Relaxed crystal structures

HgIn4As4Se (R3m), relaxed in r2SCAN:
{"group": "R3m", "cell": {"a": 4.325, "c": 53.16}, "sites": [["Hg", "3a", 0, 0, 0], ["In", "3a", 0, 0, 0.1972], ["In", "3a", 0, 0, 0.3977], ["In", "3a", 0, 0, 0.5966], ["In", "3a", 0, 0, 0.7975], ["As", "3a", 0, 0, 0.0483], ["As", "3a", 0, 0, 0.2471], ["As", "3a", 0, 0, 0.4477], ["As", "3a", 0, 0, 0.8474], ["Se", "3a", 0, 0, 0.6457]]}

HgIn4As4Se (R3m), relaxed in r2SCANh:
{"group": "R3m", "cell": {"a": 4.311, "c": 52.999}, "sites": [["Hg", "3a", 0, 0, 0], ["In", "3a", 0, 0, 0.1971], ["In", "3a", 0, 0, 0.3977], ["In", "3a", 0, 0, 0.5965], ["In", "3a", 0, 0, 0.7975], ["As", "3a", 0, 0, 0.0483], ["As", "3a", 0, 0, 0.247], ["As", "3a", 0, 0, 0.4477], ["As", "3a", 0, 0, 0.8474], ["Se", "3a", 0, 0, 0.6457]]}

InAsTe (Pnma), relaxed in r2SCAN:
{"group": "Pnma", "cell": {"a": 7.873, "b": 4.096, "c": 11.86}, "sites": [["In", "4c", 0.1695, 0.25, 0.0684], ["As", "4c", 0.0018, 0.25, 0.4311], ["Te", "4c", 0.0347, 0.25, 0.839]]}

AgIn2AsTe2 (I-4m2), relaxed in r2SCAN:
{"group": "I-4m2", "cell": {"a": 4.451, "c": 19.447}, "sites": [["Ag", "2a", 0, 0, 0], ["In", "4e", 0, 0, 0.3259], ["As", "2c", 0, 0.5, 0.25], ["Te", "4f", 0, 0.5, 0.5854]]}
